Relaxed structures from a DFT study of Ti on Zr's site next to interstitial O in ZrO2 (P21/c)

They can include metastable forms, forms that only their symmetry keeps from distorting, and reference structures, such as a clean host or a free molecule. Many lattices were held, and may come from another functional. Learned potentials proposed many of the starting structures, and made any amorphous part.

A supercell with the defect (49 O, 1 Ti and 23 Zr atoms), relaxed in r2SCAN:
73
Lattice="-6.0151 5.2249 5.2704 -6.0151 -5.2249 5.2704 3.43 0 10.5114" pbc="T T T"
O -3.447 0.954 3.377
Zr -1.773 -0.217 3.733
Zr -4.689 -2.834 4.148
Zr -4.636 2.422 4.17
O -2.974 -1.701 4.468
O -1.107 1.272 5.142
O -5.789 -1.294 5.355
O -0.633 -1.272 5.378
O -5.785 3.969 5.407
O -3.904 -3.532 6.048
O -3.887 1.683 6.064
Zr -2.197 -2.412 6.36
Zr -2.195 2.83 6.424
Zr -5.12 0.206 6.769
Zr 0.022 0.217 6.763
O -3.411 -0.925 7.093
O -6.691 -3.861 7.764
O -6.695 1.324 7.754
O -1.541 1.294 7.789
O -1.068 -1.372 8
O -6.224 -1.324 8.011
O -6.224 3.884 8.02
O -4.349 -4.335 8.707
O -9.471 0.926 8.686
O -4.348 0.889 8.665
O 0.732 0.974 8.702
Zr -2.651 -0.251 8.98
Zr -7.792 -0.249 9.049
Zr 2.52 -0.21 9.015
Zr -5.548 -2.841 9.417
Ti -0.487 2.222 9.352
Zr -5.547 2.379 9.4
O -3.831 -1.743 9.721
O -3.871 3.53 9.755
O -9.023 -1.647 9.902
O -1.935 1.293 10.317
O -7.109 1.282 10.415
O -1.495 -1.261 10.627
O -6.639 -1.282 10.68
O 0.33 1.753 11.176
O -4.777 -3.519 11.329
O -4.751 1.682 11.251
Zr -3.046 -2.408 11.621
Zr -3.083 2.86 11.632
Zr -5.947 0.237 12.035
Zr -0.794 0.236 11.994
Zr -11.119 0.229 12.082
O -4.229 -0.872 12.318
O 0.896 -0.884 12.34
O -9.402 -0.915 12.438
O -4.298 4.334 12.398
O -2.385 -3.905 13.022
O -7.541 1.286 13.04
O -2.361 1.339 12.981
O -1.892 -1.344 13.244
O -1.975 3.888 13.315
O -7.042 -1.472 13.389
O -5.118 1.048 13.811
Zr -3.441 -0.143 14.179
Zr -8.623 -0.256 14.308
Zr -6.397 2.377 14.674
O -4.684 -1.935 14.751
O -4.72 3.561 15.02
O -4.883 -0.761 15.612
O -2.775 1.307 15.626
O -2.836 -3.95 15.663
O -7.954 1.268 15.666
O -7.558 -1.298 15.952
O -5.602 1.67 16.562
Zr -3.97 -2.363 16.86
Zr -3.917 2.835 16.885
Zr -6.789 0.163 17.323
O -5.284 -1.136 17.924

A supercell with the defect (49 O, 1 Ti and 23 Zr atoms), relaxed in HSE06:
73
Lattice="-6.0151 5.2249 5.2704 -6.0151 -5.2249 5.2704 3.43 0 10.5114" pbc="T T T"
O -3.441 0.965 3.361
Zr -1.78 -0.218 3.732
Zr -4.688 -2.833 4.153
Zr -4.632 2.415 4.175
O -2.984 -1.686 4.486
O -1.092 1.271 5.131
O -5.8 -1.299 5.367
O -0.646 -1.273 5.385
O -5.794 3.965 5.418
O -3.896 -3.546 6.034
O -3.877 1.666 6.046
Zr -2.202 -2.412 6.359
Zr -2.201 2.83 6.425
Zr -5.117 0.208 6.775
Zr 0.028 0.213 6.756
O -3.424 -0.943 7.112
O -6.68 1.331 7.749
O -6.679 -3.857 7.757
O -1.528 1.28 7.77
O -1.082 -1.379 8.003
O -6.235 -1.32 8.026
O -6.237 3.889 8.029
O -4.336 0.908 8.648
O -4.341 -4.318 8.692
O -9.467 0.939 8.678
O 0.731 0.961 8.69
Zr -2.654 -0.251 8.974
Zr 2.525 -0.219 9.016
Zr -7.8 -0.247 9.052
Ti -0.47 2.195 9.337
Zr -5.543 -2.839 9.421
Zr -5.543 2.382 9.4
O -3.842 -1.722 9.741
O -3.884 3.548 9.772
O -9.027 -1.644 9.904
O -1.915 1.298 10.299
O -7.096 1.286 10.407
O -1.506 -1.253 10.631
O -6.654 -1.279 10.695
O -4.742 1.673 11.237
O 0.335 1.749 11.164
O -4.769 -3.529 11.318
Zr -3.048 -2.401 11.618
Zr -3.088 2.868 11.634
Zr -5.935 0.246 12.032
Zr -0.79 0.24 11.994
Zr -11.116 0.233 12.086
O -4.235 -0.877 12.332
O 0.889 -0.891 12.354
O -4.304 4.319 12.417
O -9.41 -0.929 12.453
O -2.377 -3.904 13.018
O -7.527 1.278 13.031
O -2.355 1.335 12.973
O -1.902 -1.343 13.25
O -1.98 3.883 13.329
O -7.066 -1.498 13.413
O -5.117 1.049 13.806
Zr -3.444 -0.146 14.178
Zr -8.627 -0.256 14.31
Zr -6.393 2.379 14.674
O -4.675 -1.945 14.751
O -4.722 3.567 15.034
O -4.884 -0.792 15.587
O -2.765 1.302 15.623
O -2.823 -3.955 15.657
O -7.947 1.287 15.654
O -7.595 -1.258 15.98
O -5.6 1.669 16.552
Zr -3.975 -2.361 16.862
Zr -3.921 2.839 16.885
Zr -6.787 0.177 17.326
O -5.275 -1.116 17.915

A supercell with the defect (49 O, 1 Ti and 23 Zr atoms), relaxed in PBEsol:
73
Lattice="-6.0151 5.2249 5.2704 -6.0151 -5.2249 5.2704 3.43 0 10.5114" pbc="T T T"
O -3.446 0.954 3.372
Zr -1.773 -0.223 3.73
Zr -4.693 -2.842 4.148
Zr -4.64 2.412 4.172
O -2.978 -1.7 4.47
O -1.105 1.27 5.142
O -5.788 -1.295 5.355
O -0.636 -1.27 5.377
O -5.786 3.97 5.408
O -3.901 -3.534 6.043
O -3.884 1.679 6.06
Zr -2.197 -2.405 6.358
Zr -2.194 2.835 6.423
Zr -5.123 0.213 6.77
Zr 0.019 0.223 6.762
O -3.416 -0.929 7.097
O -6.686 -3.859 7.766
O -6.69 1.328 7.755
O -1.54 1.29 7.785
O -1.07 -1.374 7.999
O -6.226 -1.325 8.014
O -6.227 3.884 8.02
O -4.343 -4.332 8.703
O -9.467 0.928 8.686
O -4.343 0.893 8.662
O 0.738 0.976 8.699
Zr -2.65 -0.26 8.978
Zr 2.525 -0.218 9.017
Zr -7.79 -0.258 9.05
Ti -0.49 2.212 9.349
Zr -5.551 -2.849 9.418
Zr -5.551 2.373 9.4
O -3.835 -1.741 9.726
O -3.875 3.534 9.758
O -9.025 -1.653 9.899
O -1.934 1.288 10.317
O -7.105 1.281 10.415
O -1.497 -1.26 10.625
O -6.642 -1.281 10.682
O 0.333 1.754 11.175
O -4.774 -3.521 11.326
O -4.748 1.684 11.251
Zr -3.044 -2.401 11.62
Zr -3.083 2.872 11.631
Zr -5.948 0.246 12.034
Zr -0.797 0.244 11.992
Zr -11.12 0.236 12.083
O -4.235 -0.876 12.322
O 0.893 -0.883 12.341
O -9.406 -0.917 12.438
O -4.3 4.334 12.404
O -2.381 -3.905 13.022
O -7.538 1.288 13.039
O -2.363 1.34 12.982
O -1.895 -1.347 13.242
O -1.975 3.885 13.316
O -7.051 -1.478 13.388
O -5.122 1.038 13.816
Zr -3.438 -0.15 14.177
Zr -8.619 -0.261 14.306
Zr -6.399 2.371 14.674
O -4.688 -1.928 14.759
O -4.721 3.559 15.021
O -4.876 -0.761 15.62
O -2.773 1.304 15.629
O -2.833 -3.952 15.664
O -7.951 1.27 15.665
O -7.561 -1.289 15.953
O -5.599 1.673 16.56
Zr -3.966 -2.355 16.858
Zr -3.915 2.843 16.886
Zr -6.789 0.174 17.325
O -5.283 -1.128 17.921

A supercell with the defect (49 O, 1 Ti and 23 Zr atoms), relaxed in RPBE:
73
Lattice="-6.0151 5.2249 5.2704 -6.0151 -5.2249 5.2704 3.43 0 10.5114" pbc="T T T"
O -3.452 0.943 3.394
Zr -1.768 -0.222 3.734
Zr -4.689 -2.838 4.149
Zr -4.636 2.42 4.171
O -2.965 -1.713 4.453
O -1.121 1.272 5.147
O -5.774 -1.29 5.35
O -0.621 -1.269 5.374
O -5.777 3.972 5.404
O -3.913 -3.516 6.069
O -3.898 1.701 6.085
Zr -2.193 -2.406 6.363
Zr -2.191 2.839 6.425
Zr -5.122 0.21 6.767
Zr 0.017 0.222 6.763
O -3.4 -0.907 7.074
O -6.701 -3.861 7.769
O -6.71 1.321 7.756
O -1.556 1.3 7.793
O -1.057 -1.371 7.997
O -6.214 -1.329 8.004
O -6.214 3.879 8.016
O -4.361 -4.354 8.729
O -9.476 0.917 8.701
O -4.361 0.87 8.684
O 0.725 0.963 8.715
Zr -7.785 -0.253 9.047
Zr -2.65 -0.254 8.982
Zr 2.519 -0.214 9.016
Zr -5.551 -2.845 9.417
Ti -0.496 2.225 9.354
Zr -5.552 2.373 9.399
O -3.818 -1.765 9.699
O -3.862 3.513 9.735
O -9.02 -1.65 9.896
O -1.952 1.287 10.326
O -7.122 1.28 10.42
O -1.484 -1.262 10.623
O -6.625 -1.28 10.673
O 0.33 1.757 11.187
O -4.787 -3.503 11.348
O -4.761 1.694 11.263
Zr -3.043 -2.407 11.621
Zr -3.084 2.86 11.631
Zr -5.953 0.24 12.037
Zr -0.793 0.238 11.992
Zr -11.123 0.232 12.082
O -4.22 -0.859 12.297
O 0.904 -0.874 12.326
O -9.395 -0.899 12.424
O -4.293 4.345 12.381
O -2.395 -3.905 13.026
O -7.553 1.292 13.047
O -2.364 1.343 12.983
O -1.88 -1.348 13.239
O -1.971 3.887 13.312
O -7.028 -1.461 13.377
O -5.118 1.048 13.816
Zr -3.431 -0.144 14.173
Zr -8.622 -0.258 14.308
O -4.673 -1.939 14.735
Zr -6.401 2.372 14.675
O -4.718 3.553 15.009
O -4.878 -0.759 15.608
O -2.782 1.308 15.628
O -2.844 -3.952 15.667
O -7.964 1.261 15.673
O -7.545 -1.306 15.943
O -5.609 1.676 16.578
Zr -3.963 -2.361 16.857
Zr -3.914 2.837 16.885
Zr -6.794 0.163 17.327
O -5.288 -1.143 17.922
